Relaxed structures: Im-3m Nb(110) on Pnma PdGe(111)

6 cells of Nb(110) on 1 of PdGe(111), with [001] along [1-10]; the film is strained by +2.9% and −0.5% in the plane and −1.7% along its normal. The learned potential PET-MAD placed the film on the substrate, for up to three pairs of terminations. DFT then relaxed up to 6 Å on each side of the interface, with the rest of the substrate held and the rest of the film rigid, and the same atoms of each slab alone.

The interface (Ge20Nb30Pd20), relaxed in r2SCAN+rVV10:
70
Lattice="6.7545 0 0 -1.8327 6.9804 0 0 0 38.4" pbc="T T F"
Pd 2.37 3.693 7.567
Pd 3.413 0.865 7.91
Ge 5.782 1.365 8.276
Ge 4.252 4.627 8.704
Ge 1.375 5.603 8.722
Pd -0.993 6.575 8.731
Pd -0.203 3.686 9.031
Ge 1.666 1.998 9.167
Pd 4.227 2.427 10.106
Pd 3.265 6.621 10.223
Ge 0.788 0.031 11.127
Pd 0.838 5.311 11.308
Ge 3.28 4.42 11.444
Ge -0.708 3.372 11.48
Pd 1.718 2.466 11.665
Ge 3.546 0.717 11.851
Pd 5.99 1.145 12.682
Pd 5.11 5.316 12.982
Ge 0.806 5.728 13.805
Pd 2.649 3.999 14.018
Ge 1.079 2.069 14.16
Ge 5.099 3.099 14.216
Pd 3.529 1.17 14.358
Ge 3.54 6.421 14.57
Pd -0.766 6.831 15.392
Pd 0.179 4.017 15.639
Ge 2.708 4.406 16.482
Pd 4.573 2.721 16.844
Ge 2.942 0.807 16.85
Ge 0.192 1.805 16.956
Pd 3.541 6.833 17.105
Ge 5.393 5.12 17.242
Pd 1.099 5.537 17.984
Pd 2.098 2.733 18.342
Pd 6.077 1.547 19.407
Ge 4.25 3.317 19.597
Pd -1.291 5.74 19.639
Ge 2.832 6.403 19.627
Ge 2.243 0.647 19.698
Ge 0.48 3.83 19.789
Nb 4.098 1.103 21.732
Nb 2.366 3.398 21.681
Nb 0.692 1.101 21.839
Nb 0.673 5.763 21.767
Nb 5.714 3.417 21.86
Nb 3.951 5.699 21.913
Nb 2.405 1.096 24.075
Nb 5.791 1.084 24.094
Nb 0.691 3.427 24.083
Nb 4.024 3.397 24.085
Nb -1.047 5.746 24.109
Nb 2.302 5.742 24.093
Nb 0.726 1.085 26.367
Nb 4.103 1.085 26.367
Nb 2.366 3.412 26.367
Nb 5.743 3.412 26.367
Nb 0.63 5.739 26.367
Nb 4.007 5.739 26.367
Nb 2.412 1.087 28.683
Nb 5.789 1.087 28.683
Nb 0.675 3.414 28.683
Nb 4.052 3.414 28.683
Nb -1.061 5.741 28.683
Nb 2.316 5.741 28.683
Nb 0.716 1.09 30.875
Nb 4.093 1.09 30.875
Nb 2.357 3.417 30.875
Nb 5.734 3.417 30.875
Nb 0.62 5.744 30.875
Nb 3.997 5.744 30.875

The strained slab of Im-3m Nb(110) alone (Nb30), relaxed in r2SCAN+rVV10:
30
Lattice="6.7545 0 0 -1.8327 6.9804 0 0 0 22.4" pbc="T T F"
Nb 0.717 1.075 6.693
Nb 4.094 1.075 6.693
Nb 2.357 3.401 6.693
Nb 5.735 3.401 6.693
Nb 0.621 5.728 6.693
Nb 3.998 5.728 6.693
Nb 2.413 1.071 8.887
Nb 5.79 1.071 8.887
Nb 0.676 3.398 8.887
Nb 4.053 3.398 8.887
Nb -1.06 5.725 8.887
Nb 2.317 5.725 8.887
Nb 0.727 1.069 11.198
Nb 4.104 1.069 11.198
Nb 2.368 3.396 11.198
Nb 5.745 3.396 11.198
Nb 0.631 5.723 11.198
Nb 4.008 5.723 11.198
Nb 2.413 1.071 13.514
Nb 5.791 1.071 13.514
Nb 0.677 3.398 13.514
Nb 4.054 3.398 13.514
Nb -1.06 5.725 13.514
Nb 2.317 5.725 13.514
Nb 0.718 1.074 15.707
Nb 4.095 1.074 15.707
Nb 2.358 3.401 15.707
Nb 5.735 3.401 15.707
Nb 0.621 5.728 15.707
Nb 3.999 5.728 15.707

The interface (Ge20Nb30Pd20), relaxed in r2SCAN+rVV10:
70
Lattice="6.7545 0 0 -1.8327 6.9804 0 0 0 38.4" pbc="T T F"
Pd 3.42 0.651 7.651
Ge 5.806 1.217 7.929
Ge 1.536 5.316 8.227
Ge 4.082 4.598 8.267
Pd -0.967 6.42 8.358
Pd -0.18 3.592 8.574
Ge 1.679 1.942 8.74
Pd 4.177 2.433 9.639
Pd 3.29 6.622 9.914
Ge 0.798 0.045 10.697
Pd 0.822 5.29 10.876
Ge -0.727 3.355 11.027
Ge 3.268 4.388 11.034
Pd 1.702 2.452 11.271
Ge 3.535 0.717 11.442
Pd 5.986 1.149 12.297
Pd 5.11 5.316 12.561
Ge 0.806 5.728 13.385
Pd 2.649 3.999 13.597
Ge 1.079 2.069 13.739
Ge 5.099 3.099 13.795
Pd 3.529 1.17 13.937
Ge 3.54 6.421 14.149
Pd -0.773 6.821 14.962
Pd 0.189 4.037 15.266
Ge 2.665 4.47 16.083
Pd 4.5 2.72 16.296
Ge 2.918 0.769 16.444
Ge 0.183 1.803 16.451
Pd 3.547 6.867 16.701
Ge -1.315 5.169 16.905
Pd 1.118 5.569 17.692
Pd 2.012 2.705 17.85
Ge 4.595 3.102 18.787
Pd -0.381 1.506 19.003
Ge 2.769 6.835 19.298
Ge 2.125 0.718 19.427
Pd -1.282 5.73 19.378
Ge 0.542 3.88 19.629
Pd 2.976 4.478 19.733
Nb 3.882 1.331 21.512
Nb 0.545 1.291 21.636
Nb 5.48 3.643 21.585
Nb 0.44 5.952 21.673
Nb 3.845 6.06 21.764
Nb 2.067 3.549 21.944
Nb 2.233 1.292 23.973
Nb 5.592 1.326 23.952
Nb 0.435 3.65 24.026
Nb 3.88 3.661 23.974
Nb -1.236 5.992 23.976
Nb 2.13 5.999 23.971
Nb 0.55 1.333 26.258
Nb 3.927 1.333 26.258
Nb 2.191 3.659 26.258
Nb 5.568 3.659 26.258
Nb 0.454 5.986 26.258
Nb 3.831 5.986 26.258
Nb 2.236 1.335 28.573
Nb 5.614 1.335 28.573
Nb 0.5 3.661 28.573
Nb 3.877 3.661 28.573
Nb -1.237 5.988 28.573
Nb 2.14 5.988 28.573
Nb 0.54 1.337 30.766
Nb 3.918 1.337 30.766
Nb 2.181 3.664 30.766
Nb 5.558 3.664 30.766
Nb 0.444 5.991 30.766
Nb 3.822 5.991 30.766

The interface (Ge20Nb30Pd20), relaxed in r2SCAN+rVV10:
70
Lattice="6.7545 0 0 -1.8327 6.9804 0 0 0 38.4" pbc="T T F"
Ge 4.109 2.55 7.68
Ge 2.284 5.892 7.854
Pd 5.858 0.725 8.015
Ge -0.349 6.793 7.952
Ge -0.019 3.201 8.316
Pd 4.837 4.901 8.26
Pd 2.326 3.682 9.15
Pd 3.274 0.93 9.5
Ge 5.751 1.35 10.334
Pd -1.002 6.567 10.544
Ge 4.182 4.626 10.631
Ge 1.458 5.665 10.618
Pd -0.119 3.753 10.905
Ge 1.711 2.023 11.037
Pd 4.153 2.427 11.922
Pd 3.268 6.602 12.185
Ge 0.806 0.04 13.004
Pd 0.817 5.291 13.217
Ge -0.754 3.362 13.359
Ge 3.267 4.392 13.415
Pd 1.696 2.462 13.557
Ge 3.54 0.733 13.769
Pd 5.99 1.145 14.592
Pd 5.108 5.334 14.871
Ge 0.828 5.763 15.736
Pd 2.652 3.98 15.851
Ge 1.137 1.989 16.11
Ge 5.097 3.108 16.07
Pd 3.563 1.158 16.265
Ge 3.635 6.492 16.538
Pd -0.737 6.775 17.402
Pd 0.198 3.999 17.475
Ge 2.838 4.607 18.251
Pd 4.561 2.798 18.601
Ge 0.117 1.738 18.729
Pd 3.675 6.814 19.237
Ge -1.188 4.974 19.413
Pd 1.097 5.77 19.522
Ge 3.211 1.144 19.677
Pd 1.711 3.119 19.805
Nb 5.696 2.13 21.473
Nb 3.976 4.507 21.517
Nb -1.121 6.829 21.553
Nb 2.31 6.768 21.82
Nb 0.479 4.457 21.86
Nb 2.412 2.117 22.075
Nb 0.633 2.15 24.022
Nb 4.14 2.151 24.032
Nb -1.097 4.509 23.979
Nb 2.346 4.505 24.007
Nb 0.572 6.78 24.034
Nb 4.004 6.806 23.972
Nb 2.395 2.165 26.269
Nb 5.772 2.165 26.269
Nb 0.658 4.492 26.269
Nb 4.035 4.492 26.269
Nb -1.079 6.819 26.269
Nb 2.299 6.819 26.269
Nb 0.704 2.167 28.585
Nb 4.081 2.167 28.585
Nb -1.033 4.494 28.585
Nb 2.344 4.494 28.585
Nb 0.608 6.821 28.585
Nb 3.985 6.821 28.585
Nb 2.385 2.17 30.777
Nb 5.762 2.17 30.777
Nb 0.648 4.497 30.777
Nb 4.026 4.497 30.777
Nb -1.088 6.824 30.777
Nb 2.289 6.824 30.777
